Relaxed structures from a DFT study of these cases:
- an O vacancy with added H near the interface of amorphous Al2O3 on amorphous In3GaZn2O8
- an O vacancy near the interface of amorphous Al2O3 on amorphous In3GaZn2O8

They can include metastable forms and reference structures, such as a clean host or a free molecule. Learned potentials proposed many of the starting structures, and made any amorphous part.

A periodic cell (Al52Ga10HIn30O157Zn20, charge +1), relaxed in r2SCAN:
270
Lattice="11 0 0 0 11 0 0 0 26.1985" pbc="T T T"
O 7.544 9.472 0.247
O 0.341 10.075 0.213
In 8.254 3.516 0.38
In 2.554 3.751 0.625
O 5.555 7.157 0.627
Zn 6.927 0.229 0.811
Zn 3.593 0.339 0.766
O 9.229 5.182 1.011
Ga 5.733 5.264 1.041
O 5.973 3.192 1.146
In 3.483 7.458 1.109
In 9.403 9.127 1.074
O 1.333 7.738 1.17
O 3.853 5.22 1.415
In 0.088 6.046 1.404
Zn 0.05 2.448 1.613
O 9.185 2.247 1.713
O 3.271 9.679 1.743
O 3.284 2.042 1.905
Zn 1.336 9.721 1.959
O 1.044 3.995 2.276
O 5.836 0.112 2.433
O 9.44 7.505 2.402
O 0.856 0.812 2.559
O 8.842 10.534 2.571
Zn 8.446 5.749 2.697
In 5.322 2.123 2.776
O 6.518 5.626 2.757
O 3.954 7.264 3.183
Zn 4.097 5.175 3.408
Ga 10.318 0.126 3.486
Ga 2.328 1.565 3.464
Zn 8.861 2.748 3.526
O 0.563 6.533 3.628
O 0.227 9.462 3.627
In 4.275 9.479 3.571
O 7.154 1.98 3.932
O 9.427 4.524 4.011
Ga 10.182 7.755 4.109
In 7.25 10.718 4.135
O 4.678 3.511 4.198
O 6.138 8.947 4.226
O 3.52 0.385 4.28
In 0.627 4.458 4.314
Zn 2.314 7.133 4.287
In 6.368 6.904 4.543
O 10.039 1.52 4.614
O 2.642 5.298 4.829
O 1.749 2.591 4.892
O 8.512 7.146 4.994
O 2.933 8.732 5.226
Zn 1.164 9.509 5.359
In 6.287 2.9 5.6
O 8.807 10.189 5.577
O 6.81 5.015 5.668
O 10.819 8.129 5.901
Zn 4.276 0.529 6.043
O 6.308 0.516 5.978
In 8.925 5.039 6.032
In 3.109 3.885 6.186
O 0.082 4.848 6.325
O 5.148 6.987 6.284
In 9.121 1.068 6.459
Zn 1.138 1.586 6.495
O 4.501 2.398 6.628
O 8.116 2.978 6.724
In 8.83 8.433 6.806
O 1.213 10.664 6.855
Zn 0.36 6.591 7.048
In 3.853 8.3 7.129
Zn 5.809 5.498 7.286
O 10.601 1.897 7.569
O 9.326 6.475 7.63
O 2.094 2.821 7.747
O 4.247 10.361 7.652
O 1.743 7.784 7.89
O 7.135 8.788 7.974
In 6.387 10.788 7.986
O 4.117 4.737 8.051
Ga 0.903 9.497 8.208
O 8.301 0.605 8.383
In 3.966 2.553 8.702
In 7.708 2.798 8.799
O 10.151 9.227 8.817
O 5.893 1.712 8.943
O 6.787 4.831 8.883
In 0.351 3.048 9.064
Zn 8.551 5.679 9.199
O 4.324 8.067 9.242
O 9.405 3.924 9.625
Zn 2.233 7.507 9.818
O 1.787 9.709 9.841
In 6.518 8.209 9.878
In 3.911 10.151 9.894
In 4.766 5.256 9.996
In 9.259 0.108 10.135
O 3.192 1.168 10.153
O 6.027 10.242 10.219
Ga 10.124 8.093 10.345
O 1.759 3.793 10.396
O 8.462 7.257 10.386
O 10.809 1.411 10.457
Zn 1.413 0.458 10.651
O 4.62 3.309 10.691
O 0.481 6.926 10.651
Zn 5.932 1.647 10.943
O 7.939 1.733 10.88
O 3.155 6.319 11.053
O 5.98 6.525 11.085
Ga 2.975 2.842 11.502
O 9.844 9.559 11.537
In 9.11 3.22 11.661
In 1.376 5.321 11.881
O 3.714 9.541 12.024
Zn 7.777 6.512 12.137
In 4.486 7.461 12.277
O 1.942 1.393 12.431
O 10.832 3.782 12.478
O 7.899 4.649 12.579
O 5.227 1.21 12.685
O 6.255 8.528 12.693
O 2.891 4.093 12.848
Zn 5.532 10.316 12.776
H 2.642 0.959 12.947
Ga 9.918 8.928 13.296
O 8.702 7.547 13.498
In 2.473 9.315 13.686
Ga 0.476 1.301 13.812
O 0.612 8.336 13.752
O 0.8 5.635 13.956
O 3.425 7.423 13.996
Ga 5.945 1.984 14.186
O 5.714 3.829 14.239
Al 10.952 4.137 14.189
O 7.788 2.357 14.278
Al 7.544 4.195 14.259
Zn 3.876 4.425 14.38
O 1.546 10.955 14.547
In 7.156 8.513 14.606
O 6.357 10.466 14.648
O 0.948 2.829 14.783
O 9.39 9.855 14.818
O 9.418 4.439 15.017
Al 0.719 7.029 14.956
In 9.211 1.056 15.223
O 7.284 5.667 15.35
O 3.115 9.304 15.73
O 5.292 1.559 15.92
O 4.077 5.723 15.912
O 10.197 7.206 15.874
Al 3.67 7.57 15.866
O 5.64 7.653 15.94
Al 8.966 5.92 15.957
O 1.933 6.824 16.178
Al 6.168 0.042 16.29
O 3.03 3.497 16.29
Al 9.781 8.923 16.322
Al 1.908 10.486 16.283
Al 5.791 5.825 16.403
Al 1.248 2.619 16.559
O 8.087 8.461 16.64
Al 2.39 5.155 16.71
O 7.853 0.401 16.766
O 10.425 2.037 16.793
O 2.087 1.112 16.889
O 0.323 9.694 16.901
Al 4.565 2.843 16.956
O 0.654 4.318 17.028
O 5.757 4.155 17.23
Al 9.795 3.568 17.434
O 5.514 9.824 17.385
O 8.897 5.142 17.539
Al 6.548 8.251 17.499
O 8.055 2.869 17.841
O 3.871 7.715 17.868
O 6.633 6.392 17.971
Al 7.275 4.437 18.133
O 2.615 10.224 18.197
Al 7.93 1.209 18.342
Al 4.11 9.373 18.347
O 4.223 2.007 18.447
O 2.557 5.292 18.46
Al 2.554 1.115 18.716
Al 0.845 9.611 18.654
O 1.449 2.581 18.778
Al 2.716 6.95 18.964
Al 1.114 4.374 19.108
O 6.481 0.594 19.161
O 10.214 3.498 19.215
O 1.334 7.994 19.153
O 6.822 8.543 19.252
O 10.158 9.096 19.253
O 9.337 0.87 19.365
O 0.817 0.209 19.53
Al 10.895 1.842 19.507
O 0.042 5.758 19.458
Al 7.213 6.813 19.703
O 7.504 4.749 19.883
Al 10.668 7.445 19.912
Al 5.082 1.547 19.963
Al 9.437 5.049 19.978
O 8.924 6.821 20.044
O 4.531 9.364 20.141
Al 6.378 9.998 20.295
Al 9.47 10.342 20.262
O 3.353 0.884 20.4
O 3.423 6.789 20.565
O 1.835 4.315 20.905
O 5.924 6.404 20.875
O 5.904 2.847 20.96
O 7.968 10.212 21.079
O 0.445 1.902 21.251
Al 6.122 4.65 21.322
Al 4.819 7.776 21.31
Al 0.953 0.192 21.445
O 5.567 0.375 21.387
O 2.073 9.828 21.545
Al 3.789 10.487 21.485
O 0.149 7.439 21.627
O 9.822 4.65 21.659
Al 2.933 5.503 21.657
O 10.415 10.399 21.726
O 6.158 8.798 21.98
Al 1.36 3.093 22.087
O 4.354 4.581 22.211
Al 6.487 1.694 22.294
Al 1.693 8.161 22.397
Al 0.104 5.765 22.546
O 3.613 8.283 22.592
O 8.153 2.271 22.685
Al 7.549 9.572 22.668
O 7.17 4.847 22.83
O 1.881 6.31 22.819
O 2.753 2.404 22.996
Al 8.788 4.049 22.964
O 0.638 4.044 23.334
O 3.97 10.913 23.298
O 0.993 0.419 23.43
Al 10.448 10.006 23.429
Al 4.125 3.397 23.511
O 8.974 8.902 23.483
O 7.026 0.081 23.586
O 5.571 2.383 23.686
O 9.85 5.898 23.816
Al 2.631 0.853 23.875
O 0.734 8.809 23.869
O 4.986 6.433 24.086
Al 6.535 5.757 24.233
Al 4.118 7.898 24.22
Al 8.491 1.453 24.256
Al 9.236 7.383 24.436
Al 5.395 10.792 24.355
O 9.814 0.316 24.574
O 9.315 3.357 24.596
O 7.535 7.11 24.847
O 5.359 9.09 24.826
Al 0.038 3.873 24.957
O 3.989 3.387 25.294
Al 0.508 0.619 25.363
O 2.795 8.041 25.358
O 2.327 0.623 25.555
Al 5.664 2.58 25.591
O 6.572 4.599 25.575
Al 1.002 8.411 25.631
O 7.436 1.776 25.661
O 5.166 0.757 25.835
O 10.247 7.773 25.825
Al 6.525 8.203 25.83
O 0.44 2.348 25.857
O 0.998 4.965 25.968

A periodic cell (Al52Ga10HIn30O157Zn20, charge +2, net moment 1 μB), relaxed in r2SCAN:
270
Lattice="11 0 0 0 11 0 0 0 26.1985" pbc="T T T"
O 7.541 9.48 0.245
O 0.338 10.075 0.215
In 8.246 3.526 0.4
In 2.551 3.743 0.633
O 5.547 7.16 0.63
Zn 6.94 0.239 0.82
Zn 3.606 0.33 0.777
O 9.222 5.191 1.016
Ga 5.725 5.268 1.046
In 3.474 7.453 1.108
In 9.399 9.127 1.067
O 5.98 3.197 1.156
O 1.326 7.738 1.173
O 3.846 5.215 1.421
In 0.081 6.048 1.407
Zn 0.044 2.448 1.619
O 9.181 2.242 1.719
O 3.265 9.67 1.745
O 3.281 2.035 1.917
Zn 1.33 9.72 1.961
O 1.039 3.989 2.283
O 5.825 0.11 2.434
O 9.423 7.513 2.4
O 0.843 0.807 2.558
O 8.823 10.535 2.567
Zn 8.431 5.758 2.699
In 5.316 2.124 2.778
O 6.503 5.621 2.768
O 3.941 7.25 3.188
Zn 4.074 5.161 3.41
Ga 10.302 0.128 3.477
Ga 2.315 1.553 3.467
Zn 8.844 2.737 3.53
O 0.535 6.524 3.63
O 0.206 9.46 3.625
In 4.256 9.462 3.575
O 7.14 1.968 3.945
O 9.403 4.517 4.007
Ga 10.16 7.755 4.106
In 7.227 10.704 4.131
O 4.653 3.497 4.215
O 3.486 0.358 4.288
In 0.599 4.447 4.314
Zn 2.287 7.119 4.268
O 6.11 8.937 4.254
In 6.333 6.886 4.55
O 10.025 1.509 4.623
O 2.613 5.288 4.832
O 1.726 2.571 4.9
O 8.483 7.128 4.989
O 2.906 8.706 5.223
Zn 1.145 9.502 5.347
In 6.264 2.872 5.613
O 8.771 10.176 5.579
O 6.781 4.988 5.689
O 10.789 8.124 5.903
Zn 4.244 0.499 6.044
O 6.277 0.512 5.989
In 8.895 5.032 6.022
In 3.09 3.857 6.161
O 0.04 4.826 6.324
O 5.125 6.949 6.302
In 9.093 1.051 6.455
Zn 1.111 1.565 6.5
O 4.465 2.369 6.638
O 8.104 2.963 6.736
In 8.79 8.417 6.794
O 1.237 10.637 6.856
Zn 0.324 6.569 7.038
In 3.8 8.246 7.116
Zn 5.786 5.463 7.309
O 10.586 1.788 7.618
O 9.284 6.467 7.632
O 4.23 10.307 7.65
O 2.048 2.845 7.746
O 1.703 7.745 7.891
O 7.092 8.777 7.965
In 6.345 10.779 7.993
O 4.101 4.704 8.091
Ga 0.862 9.463 8.185
O 8.246 0.591 8.377
In 3.929 2.549 8.698
In 7.694 2.785 8.799
O 10.104 9.215 8.804
O 6.76 4.813 8.931
O 5.855 1.714 8.977
In 0.339 2.999 9.072
Zn 8.541 5.662 9.205
O 4.249 7.987 9.245
O 9.418 3.921 9.626
Zn 2.214 7.469 9.829
In 6.459 8.129 9.824
O 1.722 9.66 9.832
In 3.836 10.122 9.836
In 4.728 5.22 10.033
In 9.237 0.094 10.097
O 3.119 1.131 10.061
O 5.96 10.146 10.249
Ga 10.08 8.084 10.33
O 8.42 7.24 10.403
O 10.752 1.405 10.491
O 1.73 3.714 10.483
O 0.427 6.888 10.612
Zn 1.334 0.364 10.712
O 4.521 3.289 10.786
O 7.92 1.754 10.861
Zn 5.925 1.807 10.97
O 3.095 6.228 11.127
O 5.929 6.511 11.132
Ga 2.905 2.589 11.494
O 9.83 9.56 11.521
In 9.12 3.206 11.648
In 1.273 5.29 11.82
O 3.671 9.489 11.944
Zn 7.755 6.526 12.177
In 4.427 7.464 12.29
O 1.973 1.205 12.372
Zn 5.572 10.302 12.41
O 10.823 3.726 12.549
O 7.963 4.66 12.615
O 5.342 1.15 12.658
O 6.191 8.545 12.746
O 2.868 3.809 13.06
Ga 9.939 8.942 13.285
O 8.661 7.625 13.518
Ga 0.747 1.317 13.707
H 2.212 3.401 13.678
O 0.645 8.345 13.662
In 2.488 9.462 13.65
O 0.839 5.61 13.915
O 3.368 7.503 13.998
Ga 6.103 1.743 14.222
O 5.833 3.642 14.204
Al 10.926 4.159 14.248
O 7.95 2.289 14.267
Al 7.592 4.144 14.279
Zn 4.109 4.344 14.464
In 7.116 8.641 14.599
O 1.322 10.87 14.64
O 1.017 2.835 14.733
O 6.495 10.662 14.714
O 9.473 9.936 14.817
Al 0.784 7.053 14.876
O 9.417 4.445 15.083
O 7.271 5.645 15.34
In 9.213 1.012 15.37
O 3.128 9.373 15.707
O 10.241 7.226 15.795
Al 3.672 7.621 15.838
O 4.112 5.751 15.861
Al 8.945 5.997 15.948
O 5.658 7.701 15.935
O 5.373 1.589 16.009
O 1.952 6.847 16.145
O 3.076 3.515 16.27
Al 9.826 8.923 16.3
Al 1.89 10.478 16.332
Al 6.22 0.084 16.411
Al 5.809 5.878 16.415
Al 1.301 2.634 16.577
O 8.127 8.442 16.597
O 10.462 2.075 16.722
Al 2.394 5.181 16.674
O 7.917 0.36 16.903
O 2.125 1.12 16.876
O 0.665 4.344 16.879
Al 4.602 2.864 16.997
O 0.32 9.693 16.956
O 5.763 4.204 17.248
Al 9.831 3.637 17.365
O 5.531 9.821 17.406
O 8.918 5.202 17.533
Al 6.593 8.276 17.503
O 8.09 2.902 17.791
O 3.857 7.726 17.843
O 6.656 6.436 17.967
Al 7.305 4.469 18.12
O 2.619 10.232 18.205
Al 7.944 1.276 18.416
O 2.542 5.304 18.427
Al 4.114 9.374 18.353
O 4.212 2.05 18.484
Al 2.561 1.127 18.729
O 1.455 2.62 18.718
Al 0.851 9.63 18.704
Al 2.717 6.96 18.957
O 6.471 0.641 19.161
O 10.248 3.534 19.16
Al 1.146 4.397 19.165
O 1.342 8.007 19.171
O 6.859 8.573 19.254
O 10.174 9.13 19.306
O 9.355 0.929 19.412
O 0.839 0.257 19.525
Al 10.913 1.882 19.517
O 0.068 5.78 19.467
Al 7.231 6.839 19.711
O 7.527 4.76 19.87
Al 10.676 7.467 19.932
Al 5.075 1.573 19.995
Al 9.452 5.067 19.967
O 8.943 6.836 20.041
O 4.537 9.371 20.138
Al 6.379 10.014 20.308
Al 9.473 10.383 20.291
O 3.347 0.898 20.416
O 3.442 6.789 20.549
O 1.868 4.321 20.91
O 5.94 6.415 20.869
O 5.924 2.86 20.977
O 7.965 10.255 21.09
O 0.473 1.944 21.244
Al 6.137 4.661 21.33
Al 4.829 7.784 21.309
O 5.564 0.388 21.389
Al 0.969 0.229 21.472
O 2.068 9.84 21.535
Al 3.789 10.492 21.495
O 9.846 4.652 21.641
O 0.142 7.459 21.646
Al 2.955 5.524 21.667
O 10.422 10.448 21.744
O 6.168 8.811 21.967
Al 1.38 3.116 22.112
O 4.371 4.597 22.215
Al 6.506 1.696 22.319
Al 1.691 8.184 22.402
Al 0.104 5.783 22.548
O 3.618 8.297 22.584
O 8.169 2.299 22.696
Al 7.546 9.596 22.675
O 7.181 4.87 22.833
O 1.884 6.326 22.812
O 2.771 2.433 23.012
Al 8.812 4.097 22.977
O 0.64 4.069 23.344
O 3.973 10.926 23.302
O 1.018 0.46 23.424
Al 10.441 10.019 23.437
Al 4.144 3.422 23.525
O 8.972 8.915 23.481
O 7.014 0.098 23.58
O 5.582 2.401 23.697
O 9.809 5.896 23.787
Al 2.651 0.88 23.891
O 0.739 8.838 23.872
O 4.982 6.441 24.077
Al 6.531 5.768 24.239
Al 4.115 7.908 24.219
Al 8.534 1.512 24.273
Al 9.223 7.389 24.43
Al 5.397 10.801 24.364
O 9.831 0.336 24.578
O 9.332 3.364 24.608
O 5.355 9.097 24.826
O 7.527 7.122 24.851
Al 0.054 3.867 24.971
O 3.994 3.394 25.307
Al 0.524 0.619 25.371
O 2.789 8.039 25.355
O 2.338 0.616 25.564
Al 5.671 2.586 25.598
O 6.568 4.608 25.58
Al 1 8.416 25.632
O 7.447 1.788 25.666
O 5.173 0.766 25.843
O 10.247 7.77 25.81
Al 6.517 8.211 25.837
O 0.463 2.349 25.868
O 0.999 4.97 25.977

A periodic cell (Al52Ga10HIn30O157Zn20, charge +3), relaxed in r2SCAN:
270
Lattice="11 0 0 0 11 0 0 0 26.1985" pbc="T T T"
O 0.311 10.078 0.231
O 7.527 9.487 0.26
In 8.231 3.527 0.417
In 2.561 3.779 0.648
O 5.541 7.174 0.617
Zn 6.896 0.238 0.817
Zn 3.565 0.374 0.78
O 9.225 5.195 1.016
Ga 5.732 5.293 1.045
In 3.473 7.479 1.102
In 9.385 9.126 1.085
O 5.983 3.209 1.164
O 1.32 7.747 1.168
O 3.858 5.239 1.434
In 0.085 6.054 1.414
Zn 0.049 2.484 1.627
O 9.186 2.264 1.743
O 3.265 9.697 1.74
O 3.289 2.07 1.935
Zn 1.332 9.723 1.964
O 1.043 4.031 2.294
O 9.446 7.52 2.432
O 5.836 0.143 2.465
O 0.859 0.848 2.566
O 8.852 10.536 2.606
Zn 8.452 5.762 2.703
In 5.333 2.159 2.81
O 6.519 5.654 2.773
O 3.965 7.294 3.177
Zn 4.133 5.209 3.42
Ga 10.333 0.158 3.486
Ga 2.324 1.584 3.49
Zn 8.871 2.775 3.554
O 0.243 9.491 3.65
In 4.301 9.502 3.555
O 0.571 6.567 3.663
O 7.169 2.004 3.973
O 9.441 4.553 4.028
Ga 10.197 7.795 4.139
O 6.156 8.969 4.238
In 7.267 10.741 4.158
O 3.492 0.38 4.295
O 4.694 3.542 4.251
In 0.644 4.491 4.333
Zn 2.328 7.17 4.273
O 10.063 1.539 4.641
In 6.405 6.932 4.558
O 2.663 5.344 4.846
O 1.765 2.614 4.939
O 8.537 7.178 5.051
O 2.987 8.732 5.248
Zn 1.228 9.542 5.347
In 6.312 2.884 5.663
O 6.832 5.008 5.687
O 8.782 10.217 5.652
O 10.846 8.188 5.944
Zn 4.25 0.514 6.05
O 6.279 0.544 5.993
In 8.944 5.073 6.045
In 3.159 3.917 6.164
O 0.089 4.858 6.351
O 5.307 7.072 6.384
In 9.186 1.102 6.488
Zn 1.2 1.637 6.574
O 4.468 2.386 6.65
O 8.184 3.007 6.788
O 1.348 10.698 6.846
In 8.838 8.459 6.862
Zn 0.391 6.62 7.023
In 3.903 8.299 7.148
Zn 5.902 5.518 7.319
O 10.686 1.733 7.747
O 9.368 6.498 7.673
O 4.278 10.337 7.664
O 2.084 3.004 7.821
O 1.813 7.805 7.89
In 6.399 10.821 7.987
O 4.218 4.783 8.086
O 7.237 8.863 8.182
Ga 0.97 9.533 8.18
O 8.302 0.645 8.374
In 4.008 2.622 8.706
O 10.214 9.271 8.82
O 5.934 1.803 8.943
In 7.787 2.816 8.878
O 6.891 4.835 8.94
In 0.379 3.093 9.108
Zn 8.651 5.686 9.249
O 4.35 8.115 9.422
O 9.5 3.933 9.8
Zn 2.351 7.473 9.772
O 1.767 9.751 9.855
In 3.872 10.218 9.857
In 9.343 0.099 10.038
O 3.128 1.217 10.019
In 4.957 5.231 10.024
In 6.657 8.361 10.122
O 5.96 10.408 10.226
Ga 10.235 8.125 10.334
O 8.591 7.266 10.45
O 10.764 1.481 10.624
O 0.597 6.953 10.634
Zn 1.393 0.472 10.709
O 4.521 3.349 10.74
O 1.489 3.692 10.803
Zn 6.024 1.458 10.898
O 7.998 1.669 10.894
O 3.232 6.223 11.057
O 6.118 6.492 11.181
Ga 2.993 2.681 11.543
O 9.93 9.593 11.522
In 9.358 2.946 11.777
In 1.462 5.444 11.913
Zn 7.966 6.33 12.101
In 4.515 7.59 12.079
O 3.638 9.559 12.062
O 2.136 1.238 12.366
O 6.266 8.733 12.465
O 5.202 1.317 12.647
O 8.328 4.548 12.685
Zn 5.399 10.432 12.841
O 2.935 4.024 13.057
Ga 9.883 8.927 13.247
O 8.625 7.594 13.458
O 10.294 2.301 13.584
O 0.563 8.11 13.574
In 2.292 9.309 13.564
Ga 0.983 1.398 13.722
H 2.406 3.575 13.79
O 0.412 5.302 13.768
O 3.652 7.119 13.876
O 5.791 4.025 14.047
Ga 5.809 2.17 14.132
Zn 4.223 5.141 14.053
Al 7.637 4.195 14.303
O 7.659 2.348 14.36
In 7.013 8.445 14.488
O 1.153 10.787 14.53
O 6.27 10.389 14.642
O 1.428 2.827 14.738
Al 10.92 3.825 14.744
O 9.447 9.971 14.744
Al 0.557 6.779 14.77
In 9.052 1.072 15.229
O 9.297 4.352 15.312
O 7.258 5.712 15.35
O 2.986 9.216 15.53
O 1.905 6.684 15.849
O 10.159 7.175 15.787
Al 3.634 7.521 15.792
O 5.247 1.61 15.857
O 5.597 7.661 15.909
O 4.09 5.701 15.986
Al 8.86 6.001 16.092
Al 6.075 0.056 16.244
Al 9.762 8.919 16.222
Al 1.806 10.385 16.243
O 10.439 2.125 16.447
O 3.038 3.478 16.508
O 0.579 4.321 16.535
Al 5.79 5.833 16.459
O 8.084 8.401 16.534
Al 1.416 2.602 16.605
Al 2.392 5.127 16.623
O 7.77 0.352 16.763
O 2.082 1.008 16.813
O 0.257 9.638 16.905
Al 4.574 2.834 17.002
O 5.779 4.14 17.247
Al 9.729 3.592 17.271
O 5.44 9.82 17.342
Al 6.553 8.297 17.45
O 8.86 5.18 17.659
O 8.071 2.829 17.761
O 3.734 7.697 17.777
O 6.6 6.446 17.966
O 2.567 10.145 18.131
Al 7.27 4.367 18.175
Al 7.883 1.183 18.333
Al 4.071 9.324 18.339
O 4.215 1.917 18.44
O 2.35 5.315 18.372
O 1.419 2.597 18.605
Al 2.53 1.038 18.683
Al 0.791 9.591 18.659
Al 2.639 6.934 18.946
O 10.249 3.498 19.067
O 1.266 7.974 19.148
O 6.455 0.589 19.164
Al 1.089 4.36 19.241
O 6.824 8.592 19.202
O 9.336 0.869 19.297
O 10.121 9.109 19.285
O 0.827 0.233 19.459
Al 10.883 1.84 19.461
O 0.009 5.747 19.494
Al 7.174 6.862 19.687
O 7.48 4.684 19.896
Al 9.385 5.045 19.927
Al 10.613 7.448 19.931
Al 5.041 1.517 19.991
O 8.877 6.817 20.025
O 4.494 9.326 20.112
Al 6.346 9.994 20.3
Al 9.427 10.364 20.267
O 3.289 0.849 20.393
O 3.403 6.746 20.515
O 5.9 6.389 20.837
O 1.86 4.271 20.906
O 5.868 2.818 20.974
O 7.931 10.255 21.084
O 0.463 1.933 21.173
Al 6.105 4.63 21.328
Al 4.793 7.752 21.292
Al 0.958 0.213 21.431
O 5.51 0.346 21.378
O 2.026 9.801 21.504
Al 3.749 10.446 21.491
O 9.804 4.625 21.606
O 0.086 7.454 21.64
Al 2.927 5.5 21.664
O 10.397 10.457 21.703
O 6.15 8.78 21.925
Al 1.342 3.078 22.118
O 4.344 4.584 22.215
Al 6.475 1.66 22.323
Al 1.643 8.168 22.392
Al 0.052 5.769 22.522
O 3.588 8.28 22.56
O 8.136 2.292 22.693
Al 7.509 9.584 22.668
O 7.145 4.862 22.827
O 1.836 6.309 22.78
O 2.744 2.427 23.016
Al 8.778 4.096 22.966
O 0.591 4.051 23.326
O 3.93 10.903 23.297
O 0.989 0.463 23.371
Al 10.42 10.038 23.408
Al 4.122 3.41 23.529
O 8.951 8.927 23.465
O 6.961 0.087 23.556
O 5.552 2.38 23.699
O 9.764 5.893 23.761
Al 2.611 0.866 23.877
O 0.711 8.845 23.861
O 4.961 6.445 24.058
Al 6.512 5.774 24.233
Al 4.096 7.912 24.205
Al 8.535 1.547 24.28
Al 9.207 7.397 24.416
Al 5.358 10.808 24.362
O 9.816 0.345 24.564
O 9.305 3.364 24.603
O 7.509 7.135 24.833
O 5.34 9.1 24.81
Al 0.035 3.862 24.97
O 3.984 3.401 25.312
O 2.769 8.046 25.341
Al 0.485 0.619 25.391
O 2.298 0.608 25.55
Al 5.659 2.589 25.603
O 6.561 4.62 25.58
Al 0.978 8.422 25.626
O 7.432 1.788 25.667
O 5.147 0.768 25.849
O 10.228 7.772 25.805
Al 6.508 8.225 25.826
O 0.423 2.347 25.872
O 0.99 4.965 25.969
